Relaxed surfaces of FeBrW4N70 (P1)

Miller indices refer to the conventional cell with roughly a = 9.3 Å, b = 19.4 Å, c = 7.2 Å, alpha = 89.5°, beta = 88.9°, gamma = 120.6°. A slab's termination, or an adsorbate's site, needn't be the most stable one. Unless it was free, the lattice is the bulk crystal's, which may come from another functional.

A (010) slab (2 Br, 2 Fe, 140 N and 8 W atoms, net moment 2 μB), relaxed in r2SCAN+rVV10 with the first 75 atoms held:
152
Lattice="7.2147 0 0 0.7044 18.3509 0 0 0 31.2276" pbc="T T F"
N 1.888 17.784 11.647
N 1.532 8.594 11.658
N 5.06 0.484 11.868
N 5.418 9.67 11.855
N 1.707 2.605 12.008
N 2.07 11.805 11.996
N 1.638 5.416 12.261
N 1.963 14.602 12.259
N 4.512 9.574 12.538
N 4.16 0.377 12.556
N 2.713 5.857 12.579
N 3.032 15.039 12.608
W 0.429 3.918 12.796
N 1.574 8.871 12.808
W 0.777 13.084 12.789
N 1.918 18.043 12.803
N 3.704 6.348 12.861
N 4.019 15.523 12.912
N 6.475 2.492 13.59
N 6.815 11.659 13.584
N 6.479 5.31 13.703
N 6.813 14.458 13.684
N 1.682 9.117 13.926
N 2.013 18.263 13.926
N 6.543 6.456 13.982
N 6.874 15.598 13.994
N 6.551 7.562 14.307
N 6.887 16.694 14.342
N 6.295 1.737 14.472
N 1.533 3.785 14.484
N 6.64 10.922 14.485
N 1.883 12.961 14.472
N 2.54 3.176 14.743
N 2.9 12.373 14.74
N 3.49 2.615 15.033
N 3.86 11.835 15.038
N 6.104 0.958 15.31
N 6.437 10.169 15.339
Fe 0.656 8.645 15.727
Fe 0.985 17.82 15.736
N 1.62 6.874 16.022
N 1.962 16.031 16.003
N 4.49 5.367 16.18
N 4.847 14.579 16.218
N 5.352 4.656 16.407
N 5.709 13.86 16.421
N 6.258 3.884 16.596
N 6.612 13.079 16.581
N 1.51 5.924 16.683
N 1.865 15.085 16.672
N 1.112 0.825 16.793
N 1.466 9.993 16.787
N 1.046 1.885 17.232
N 1.385 11.057 17.221
N 6.566 7.988 17.33
N 1.843 14.126 17.349
N 1.476 4.961 17.355
N 6.929 17.161 17.355
W 0.271 3.496 18.139
W 0.622 12.662 18.128
N 3.91 1.527 18.304
N 4.256 10.685 18.289
N 4.972 1.885 18.527
N 6.562 8.123 18.468
N 5.315 11.054 18.511
N 6.914 17.296 18.494
N 3.505 7.382 18.673
N 3.839 16.588 18.658
N 6.105 2.192 18.787
N 6.443 11.374 18.772
N 6.44 4.956 19.117
N 6.802 14.132 19.113
N 2.596 7.198 19.332
N 2.938 16.391 19.324
N 6.511 8.309 19.638
N 1.162 2.372 7.323
N 4.686 4.086 7.329
N 1.526 11.536 7.329
N 5.067 13.273 7.332
N 5.119 3.105 7.544
N 5.479 12.278 7.524
N 3.707 0.299 7.963
N 4.078 9.467 7.958
N 1.034 1.723 8.242
N 1.404 10.884 8.247
N 4.768 0.027 8.272
N 5.141 9.2 8.263
N 6.287 8.924 8.511
N 6.614 18.092 8.524
N 1.717 5.052 8.876
N 2.079 14.246 8.87
N 1.554 6.164 9.021
N 1.908 15.358 9.013
N 1.434 7.36 9.134
N 1.778 16.553 9.123
N 0.943 1.043 9.236
N 1.32 10.204 9.242
N 4.278 6.456 9.886
N 4.619 15.648 9.948
W 0.346 8.715 10.02
W 0.688 17.901 10.02
N 5.291 6.842 10.235
N 3.362 2.554 10.347
N 3.71 11.734 10.323
N 5.642 16.024 10.276
N 6.373 7.198 10.625
N 6.737 16.369 10.641
Br 6.346 3.882 10.719
Br 6.711 13.049 10.699
N 6.375 9.837 11.145
N 2.914 11.812 11.134
N 6.012 0.66 11.152
N 2.56 2.629 11.154
N 1.425 3.382 19.721
N 5.388 4.874 19.703
N 1.781 12.543 19.71
N 5.746 14.066 19.693
N 6.843 17.461 19.666
N 1.637 6.952 20.025
N 1.989 16.132 20.025
N 4.399 4.87 20.273
N 4.753 14.077 20.258
N 1.342 0.408 20.667
N 1.713 9.583 20.656
N 1.588 3.889 20.802
N 1.943 13.059 20.786
N 2.408 0.835 21.029
N 2.775 10.014 21.025
W 0.506 8.074 21.235
N 3.408 1.28 21.345
N 3.772 10.461 21.347
W 0.859 17.232 21.252
N 1.772 4.319 21.838
N 2.129 13.495 21.819
N 6.239 2.606 22.012
N 6.68 6.612 21.976
N 6.592 11.807 21.989
N 7.049 15.764 21.997
N 6.298 1.477 22.084
N 6.654 10.677 22.058
N 6.331 0.271 22.186
N 6.686 9.471 22.159
N 1.799 7.758 22.697
N 2.168 16.926 22.699
N 6.634 5.888 22.946
N 2.868 7.258 22.933
N 3.235 16.42 22.937
N 7 15.038 22.964
N 3.868 6.795 23.216
N 4.232 15.954 23.221
N 6.551 5.198 23.838
N 6.915 14.346 23.854

A (1-20) slab (2 Br, 2 Fe, 140 N and 8 W atoms, net moment 1.9 μB), relaxed in r2SCAN+rVV10 with the first 67 atoms held:
152
Lattice="7.2147 0 0 -0.4659 18.6219 0 0 0 30.5567" pbc="T T F"
N 4.262 11.192 11.754
N 3.185 17.615 11.85
W 0.285 5.453 11.914
N 2.369 7.553 11.973
N 1.282 10.492 12.026
W 0.202 14.866 11.982
N 1.288 1.243 12.101
N 3.278 8.059 12.434
N 6.468 4.015 12.784
N 6.284 6.78 12.827
N 6.251 13.43 12.817
Br 6.112 16.723 12.891
N 1.393 1.752 13.108
N 6.335 7.909 13.187
N 1.393 10.655 13.172
N 1.521 5.271 13.483
N 6.339 8.987 13.578
N 1.411 14.67 13.561
N 2.574 4.738 13.719
N 6.315 12.665 13.716
N 5.005 0.992 13.779
N 2.485 14.187 13.812
N 6.461 3.645 13.939
N 3.564 4.244 13.99
N 3.477 13.715 14.124
N 4.221 0.982 14.541
N 6.324 11.877 14.557
N 1.466 17.706 14.685
Fe 0.429 10.122 14.886
N 6.428 3.273 15.007
N 4.029 6.917 15.556
N 1.239 8.569 15.614
N 4.053 16.365 15.612
N 1.331 17.15 15.661
N 5.087 6.552 15.786
N 5.07 15.887 15.793
N 6.157 15.388 15.929
N 6.216 6.176 15.954
N 1.455 11.518 16.118
N 6.695 0.27 16.374
N 1.157 7.703 16.369
N 6.209 9.783 16.422
N 1.347 12.627 16.401
N 1.854 2.49 16.515
N 1.695 3.614 16.571
N 1.553 4.812 16.575
N 1.305 13.779 16.671
N 1.232 16.586 16.729
N 4.285 12.553 17.15
N 6.75 0.761 17.393
W 0.394 6.171 17.394
N 6.412 10.207 17.479
N 5.191 13.12 17.543
W 0.135 15.186 17.536
N 4.52 3.65 17.691
N 3.837 0.33 17.753
N 5.516 4.15 17.942
N 3.632 9.303 18.045
N 6.148 13.681 18.009
N 6.574 4.63 18.264
N 2.911 0.292 18.41
N 6.768 1.301 18.474
N 6.385 7.365 18.462
N 6.588 10.681 18.542
N 6.094 16.428 18.456
N 2.673 9.327 18.66
N 4.981 16.453 18.914
N 5.003 2.187 6.447
N 5.823 1.634 7.007
N 3.819 10.592 6.973
N 4.873 10.399 7.365
N 6.7 0.998 7.539
N 6.006 10.201 7.711
N 1.658 12.523 7.754
N 1.159 15.71 7.97
N 2.332 2.879 8.104
N 6.362 4.487 8.135
N 1.579 6.518 8.185
N 1.115 16.812 8.247
N 1.397 7.635 8.311
N 1.124 11.728 8.306
N 5.926 13.805 8.279
N 1.247 8.825 8.409
N 1.147 17.993 8.507
N 1.643 2.198 8.628
N 3.942 16.57 9.032
N 6.436 4.931 9.175
W 0.047 10.152 9.23
W 0.292 0.637 9.311
N 6.156 14.253 9.295
N 4.86 17.183 9.325
N 4.115 7.782 9.478
N 5.133 8.225 9.742
N 5.856 17.759 9.658
N 3.681 4.726 9.943
N 6.149 1.925 10.093
N 6.218 8.637 10.078
N 3.453 13.591 10.101
N 6.037 11.402 10.237
N 6.466 5.426 10.274
N 2.678 4.553 10.447
N 6.351 14.772 10.364
N 5.041 1.902 10.56
N 2.439 13.529 10.617
N 1.601 4.307 10.933
N 1.244 10.256 10.877
N 1.203 0.678 11.039
N 3.992 1.965 11.009
N 5.129 11.263 11.014
N 1.357 13.412 11.137
N 1.473 16.151 11.233
N 1.411 7.039 11.444
N 2.355 16.889 11.579
N 1.933 0.176 19.102
N 1.572 6.203 19.093
N 1.884 12.064 19.229
N 1.145 15.183 19.198
N 1.635 9.299 19.281
N 3.947 16.539 19.381
N 5.845 7.126 19.487
N 1.705 2.92 19.637
N 2.722 12.803 19.685
W 0.644 1.274 20.101
W 0.607 10.833 20.145
N 3.534 13.509 20.058
N 2.62 3.473 20.191
N 1.266 6.368 20.219
N 1.236 15.677 20.293
N 5.34 6.876 20.502
N 3.488 4.022 20.684
N 6.436 18.402 20.962
N 6.636 2.512 21.133
N 6.683 9.588 21.234
Br 6.65 12.746 21.161
N 0.969 6.535 21.332
N 1.375 16.11 21.332
N 1.942 10.686 21.615
N 1.903 1.144 21.687
N 6.446 3.514 21.711
N 2.987 0.649 21.867
N 2.786 9.888 21.921
N 4.01 0.199 22.087
N 4.895 15.487 22.124
N 6.424 18.104 22.14
Fe 6.354 6.365 22.178
N 6.545 8.914 22.182
N 3.595 9.149 22.239
N 6.202 4.47 22.321
N 6.364 8.137 23.044
N 4.254 15.27 22.984
N 1.929 13.295 23.225
N 6.402 17.808 23.231
